Relaxed point defects in Al4AsP3 (P63mc)

Each is one defect in a periodic cell, named by the atoms that it adds and removes. Nearby atoms may have rearranged, and its site needn't be the most stable one. Unless it was free, the lattice is the bulk crystal's, which may come from another functional.

Si in place of one P atom (Al24As6P17Si, charge +3), relaxed in r2SCAN+rVV10:
48
Lattice="3.8939 -6.7444 6.3975 -7.7878 0 6.3975 -3.8939 -6.7444 -6.3975" pbc="T T T"
Al -2.056 -7.817 -3.166
P -5.862 -7.958 -0.927
P -3.819 -4.449 -0.926
P -1.989 -7.869 -0.811
Al -5.569 -5.776 -0.175
Al -3.93 -8.978 -0.084
Al -1.981 -5.635 -0.096
Al -0.06 -8.995 -0.038
Al -7.798 -8.926 -0.015
Al -0.013 -2.191 -0.004
Si -4.395 -6.426 2.016
P -3.95 -8.797 2.328
P -2.118 -5.641 2.305
P -2.029 -12.328 2.358
As -7.794 -8.856 2.422
As -0.032 -8.939 2.385
P -9.814 -5.612 2.352
As -4.035 -2.284 2.353
P -0.065 -2.2 2.356
Al -0.07 -11.245 3.131
Al -2.008 -1.117 3.124
Al -7.833 -11.194 3.249
Al 1.92 -7.754 3.245
Al -0.03 -4.394 3.177
Al -3.922 -11.282 3.275
Al -1.961 -7.834 3.275
Al -8.246 -4.208 3.295
Al -5.855 -7.94 3.489
Al -3.849 -4.414 3.477
P -7.787 -11.231 5.608
P 1.936 -7.866 5.605
P -1.987 -7.837 5.624
As -7.729 -4.51 5.595
As -0.018 -4.534 5.588
P -5.859 -1.106 5.63
As -3.777 -11.286 5.728
P -5.828 -7.897 5.762
P -3.875 -4.476 5.763
Al -0.029 -8.99 6.297
Al -5.871 -12.368 6.384
Al 1.986 -5.645 6.384
Al -3.859 -8.977 6.468
Al -5.776 -5.654 6.472
Al -1.962 -5.644 6.492
P -3.926 -8.862 8.823
P -5.889 -5.539 8.821
P -1.989 -5.551 8.856
Al -2.012 -7.783 9.685

Si in place of one P atom (Al24As6P17Si, charge +2, atomic moments summing to 1.4 μB), relaxed in r2SCAN+rVV10:
48
Lattice="3.8939 -6.7444 6.3975 -7.7878 0 6.3975 -3.8939 -6.7444 -6.3975" pbc="T T T"
Al -5.791 -7.859 -3.195
Al -1.991 -7.854 -3.161
Al -3.905 -4.534 -3.197
P -5.819 -7.911 -0.809
P -1.952 -7.887 -0.791
P -3.854 -4.495 -0.811
Al -5.773 -5.658 -0.143
Al -1.904 -12.397 0.022
Al -3.881 -8.978 0.021
Al -9.782 -5.651 0.027
Al -1.974 -5.672 0.008
Al 0.014 -2.187 0.027
P -1.934 -12.379 2.397
As -7.79 -8.987 2.389
P -3.859 -9.002 2.398
As 0.015 -8.982 2.404
P -9.749 -5.633 2.404
Si -5.876 -5.637 2.386
P -1.934 -5.635 2.381
As -3.92 -2.219 2.377
P 0.01 -2.243 2.399
Al -3.881 -11.266 3.144
Al -1.971 -7.851 3.227
Al 0.017 -4.488 3.154
Al -7.913 -4.389 3.196
Al -5.775 -7.992 3.278
Al -3.757 -4.463 3.273
P -7.784 -11.259 5.607
As -3.906 -11.233 5.613
P -5.828 -7.878 5.63
P -1.947 -7.866 5.596
P 1.969 -7.873 5.603
As -7.77 -4.5 5.62
P -3.878 -4.517 5.615
As 0.01 -4.517 5.593
P -5.838 -1.121 5.61
Al 0.006 -8.981 6.323
Al -3.897 -2.25 6.339
Al -7.795 -9.01 6.351
Al -3.869 -8.937 6.427
Al -5.784 -5.651 6.438
Al -1.964 -5.658 6.427
P -3.889 -8.924 8.797
P -5.818 -5.609 8.801
P -1.948 -5.614 8.799
Al -5.809 -7.824 9.634
Al -1.99 -7.822 9.643
Al -3.881 -4.552 9.64

Si in place of one P atom (Al48As12P35Si, charge -1), relaxed in r2SCAN+rVV10:
96
Lattice="0 0 -12.795 0 -13.4888 0 -11.6816 -6.7444 0" pbc="T T T"
Al -9.763 -19.122 -12.768
Al -7.792 -15.709 -12.764
Al -9.695 -12.389 -12.769
Al -5.88 -12.394 -12.767
Al -1.909 -12.389 -12.766
Al -11.676 -8.947 -12.766
Al -3.91 -8.941 -12.766
Al -5.797 -5.648 -12.786
Al -1.997 -5.633 -12.764
P -9.774 -19.104 -10.393
P -7.812 -15.71 -10.389
P -9.724 -12.372 -10.395
P -5.849 -12.382 -10.391
P -1.94 -12.371 -10.392
P -11.675 -8.98 -10.389
As -7.787 -9.02 -10.391
P -3.891 -9.012 -10.392
As -0.007 -8.992 -10.392
Si -5.834 -5.625 -10.399
P -1.927 -5.615 -10.39
As -3.869 -2.238 -10.395
Al -7.797 -17.986 -9.652
Al -3.891 -11.254 -9.656
Al -11.667 -11.242 -9.657
Al -9.704 -14.584 -9.577
Al -5.877 -14.613 -9.587
Al -7.791 -11.3 -9.577
Al -0.013 -11.288 -9.576
Al -5.797 -7.853 -9.567
Al -9.758 -7.84 -9.587
Al -2 -7.84 -9.586
Al -3.886 -4.548 -9.565
Al -1.901 -1.096 -9.577
As -7.806 -17.976 -7.184
P -9.73 -14.607 -7.194
P -5.851 -14.617 -7.202
P -7.787 -11.259 -7.195
As -3.893 -11.25 -7.198
P -0.007 -11.253 -7.193
As -11.675 -11.241 -7.199
P -9.738 -7.864 -7.202
P -5.832 -7.889 -7.176
P -1.959 -7.861 -7.201
P -3.873 -4.501 -7.174
P -1.931 -1.116 -7.194
Al -0.007 -8.991 -6.454
Al -3.889 -2.249 -6.453
Al -9.776 -19.131 -6.375
Al -7.792 -15.693 -6.369
Al -9.695 -12.389 -6.372
Al -5.88 -12.397 -6.377
Al -1.91 -12.389 -6.366
Al -7.787 -8.998 -6.447
Al -3.894 -8.953 -6.374
Al -11.674 -8.946 -6.376
Al -5.803 -5.644 -6.406
Al -1.981 -5.641 -6.368
P -7.787 -15.719 -3.994
As -3.894 -15.728 -4.005
P -9.724 -12.374 -3.992
P -5.849 -12.374 -3.996
P -1.938 -12.373 -3.986
As -7.798 -9 -3.997
P -3.884 -8.989 -4
As 0.001 -8.996 -3.998
P -9.753 -5.633 -4.001
P -5.832 -5.627 -4.018
P -1.946 -5.634 -3.994
P 0 -2.24 -3.995
Al -7.793 -4.499 -3.271
Al -11.68 -18.034 -3.169
Al -9.696 -14.596 -3.169
Al -5.877 -14.595 -3.166
Al -7.786 -11.291 -3.17
Al -11.679 -11.245 -3.247
Al -3.895 -11.244 -3.246
Al -5.801 -7.854 -3.197
Al -1.984 -7.852 -3.166
Al -9.774 -7.849 -3.167
Al -3.889 -4.542 -3.195
Al -1.908 -1.108 -3.168
P -9.727 -14.611 -0.795
P -5.852 -14.616 -0.79
P -7.786 -11.255 -0.796
P -0.003 -11.252 -0.794
As -11.68 -11.243 -0.798
As -3.894 -11.244 -0.797
P -9.738 -7.863 -0.792
P -5.834 -7.874 -0.838
P -1.961 -7.861 -0.791
As -7.791 -4.497 -0.836
P -3.885 -4.506 -0.836
P -1.934 -1.121 -0.793
Al -7.775 -8.989 -0.046
Al -0.006 -8.99 -0.049
Al -3.892 -2.264 -0.05

Si in place of one P atom (Al48As12P35Si, charge +1, atomic moments summing to 0.9 μB), relaxed in r2SCAN+rVV10:
96
Lattice="0 0 -12.795 0 -13.4888 0 -11.6816 -6.7444 0" pbc="T T T"
Al -9.699 -12.378 -12.78
Al -5.885 -12.385 -12.772
Al -1.916 -12.383 -12.778
Al -3.901 -8.937 -12.77
Al -1.991 -5.644 -12.782
Al -0.008 -2.2 -12.778
P -9.777 -19.128 -10.419
As -11.674 -15.742 -10.408
P -7.798 -15.705 -10.417
P -9.718 -12.356 -10.404
P -5.846 -12.371 -10.396
P -1.943 -12.392 -10.401
As -7.764 -8.959 -10.399
P -3.875 -9.004 -10.392
P -1.922 -5.654 -10.401
Si -5.856 -5.642 -10.438
As -3.912 -2.295 -10.406
P 0 -2.243 -10.4
Al -7.895 -17.932 -9.643
Al -9.708 -14.571 -9.575
Al -5.882 -14.592 -9.573
Al -7.775 -11.276 -9.568
Al -3.888 -11.259 -9.639
Al -0.023 -11.285 -9.573
Al -11.663 -11.234 -9.642
Al -1.976 -7.865 -9.559
Al -9.773 -7.849 -9.569
Al -1.906 -1.119 -9.571
Al -5.745 -7.891 -9.464
Al -3.799 -4.562 -9.503
As -7.79 -17.984 -7.201
P -9.721 -14.608 -7.206
P -5.846 -14.601 -7.205
P -7.783 -11.255 -7.196
P -0.002 -11.255 -7.204
As -11.678 -11.243 -7.198
As -3.884 -11.247 -7.192
P -9.739 -7.87 -7.2
P -1.95 -7.877 -7.189
P -3.876 -4.513 -7.152
P -1.934 -1.128 -7.203
P -5.822 -7.896 -7.124
Al -11.671 -15.741 -6.454
Al -7.779 -15.677 -6.383
Al -3.895 -15.723 -6.45
Al -9.691 -12.39 -6.374
Al -5.874 -12.384 -6.37
Al -1.903 -12.399 -6.372
Al -7.8 -9.008 -6.43
Al -11.679 -8.95 -6.372
Al -9.784 -5.655 -6.382
Al -5.804 -5.653 -6.367
Al -1.964 -5.662 -6.358
Al -3.873 -8.966 -6.34
P -7.79 -15.711 -4.012
As -3.896 -15.728 -4.008
P -9.724 -12.364 -4.001
P -5.849 -12.366 -3.996
P -1.944 -12.373 -3.999
As -7.795 -8.997 -3.987
P -3.883 -8.986 -3.975
As 0 -8.993 -4.006
P -9.754 -5.631 -4.012
P -5.835 -5.62 -3.998
P -1.947 -5.637 -3.992
P -0.004 -2.24 -3.999
Al -7.807 -17.971 -3.3
Al -11.68 -11.241 -3.254
Al -9.703 -14.584 -3.185
Al -5.881 -14.588 -3.182
Al -7.786 -11.29 -3.17
Al -0.009 -11.287 -3.186
Al -3.894 -11.246 -3.244
Al -1.98 -7.851 -3.162
Al -9.78 -7.848 -3.178
Al -5.804 -7.846 -3.187
Al -3.885 -4.534 -3.204
Al -1.908 -1.103 -3.178
As -7.83 -17.956 -0.862
P -9.737 -14.596 -0.809
P -5.85 -14.605 -0.803
P -1.942 -14.601 -0.8
P -0.009 -11.251 -0.809
P -7.789 -11.239 -0.792
As -3.904 -11.235 -0.793
P -9.75 -7.865 -0.801
P -5.832 -7.85 -0.805
P -1.958 -7.865 -0.788
P -3.876 -4.494 -0.833
As -0.005 -4.492 -0.803
Al -7.785 -8.975 -0.062
Al -0.001 -8.994 -0.064
Al -5.83 -5.584 -0.075
Al -3.895 -2.249 -0.07
Al -9.784 -19.131 -0.005
Al -7.799 -15.676 -0.002

Si in place of one P atom (Al48As12P35Si, atomic moments summing to 0.4 μB), relaxed in r2SCAN+rVV10:
96
Lattice="0 0 -12.795 0 -13.4888 0 -11.6816 -6.7444 0" pbc="T T T"
Al -9.771 -19.121 -12.782
Al -7.796 -15.69 -12.781
Al -9.696 -12.379 -12.78
Al -5.879 -12.388 -12.776
Al -1.912 -12.393 -12.775
Al -3.901 -8.948 -12.786
Al -1.995 -5.641 -12.784
Al 0.001 -2.202 -12.776
Si -5.895 -5.612 -10.453
P -9.758 -19.097 -10.402
As -11.667 -15.742 -10.405
P -7.816 -15.672 -10.406
P -5.843 -12.373 -10.4
P -1.939 -12.408 -10.398
P -9.72 -12.335 -10.404
P -11.669 -8.979 -10.397
P -3.852 -9.034 -10.408
As -7.749 -8.943 -10.406
P -1.93 -5.648 -10.403
As -3.915 -2.309 -10.404
Al -3.877 -11.275 -9.651
Al -11.67 -11.233 -9.653
Al -7.83 -17.911 -9.631
Al -9.704 -14.556 -9.58
Al -5.886 -14.598 -9.583
Al -7.767 -11.266 -9.583
Al -0.012 -11.294 -9.579
Al -1.965 -7.871 -9.582
Al -9.757 -7.823 -9.579
Al -1.91 -1.133 -9.576
Al -5.694 -7.873 -9.528
Al -3.83 -4.59 -9.501
As -7.812 -17.964 -7.179
P -9.729 -14.598 -7.204
P -5.855 -14.605 -7.207
P -7.786 -11.251 -7.207
As -3.891 -11.249 -7.202
P -0.014 -11.25 -7.204
P -9.744 -7.86 -7.204
P -5.821 -7.88 -7.169
P -1.953 -7.867 -7.205
P -3.879 -4.512 -7.154
As -0.003 -4.491 -7.203
P -1.94 -1.122 -7.203
Al -11.679 -15.735 -6.46
Al -3.9 -15.725 -6.456
Al -7.795 -8.997 -6.455
Al -9.788 -19.127 -6.38
Al -7.794 -15.675 -6.369
Al -9.697 -12.382 -6.381
Al -5.88 -12.386 -6.378
Al -1.91 -12.391 -6.373
Al -3.88 -8.957 -6.371
Al -1.97 -5.656 -6.362
Al -5.822 -5.64 -6.387
Al 0.001 -2.198 -6.375
P -9.757 -19.119 -4.011
As -11.677 -15.74 -4.008
P -7.79 -15.71 -3.999
As -3.896 -15.731 -4.01
P -9.723 -12.366 -4.004
P -5.849 -12.369 -4
P -1.938 -12.374 -3.996
As -7.798 -8.995 -4.009
P -3.878 -8.99 -4.004
P -5.841 -5.625 -4.012
P -1.944 -5.638 -3.995
P 0 -2.239 -3.997
Al -7.805 -17.977 -3.284
Al -11.677 -11.243 -3.256
Al -3.892 -11.246 -3.256
Al -9.699 -14.586 -3.18
Al -5.878 -14.59 -3.177
Al -7.785 -11.286 -3.178
Al -0.001 -11.288 -3.176
Al -5.797 -7.858 -3.212
Al -1.977 -7.857 -3.173
Al -9.775 -7.843 -3.177
Al -3.888 -4.544 -3.208
Al -1.91 -1.107 -3.178
P -5.827 -7.883 -0.85
As -7.809 -17.969 -0.849
P -9.731 -14.599 -0.805
P -5.85 -14.609 -0.8
P -0.009 -11.252 -0.799
P -7.785 -11.246 -0.799
As -3.892 -11.247 -0.806
P -9.745 -7.861 -0.799
P -1.957 -7.864 -0.798
P -3.886 -4.51 -0.842
As -0.004 -4.495 -0.805
P -1.942 -1.125 -0.799
Al -7.777 -8.979 -0.07
Al -0.001 -8.99 -0.061
Al -5.819 -5.649 -0.063
Al -3.901 -2.267 -0.069
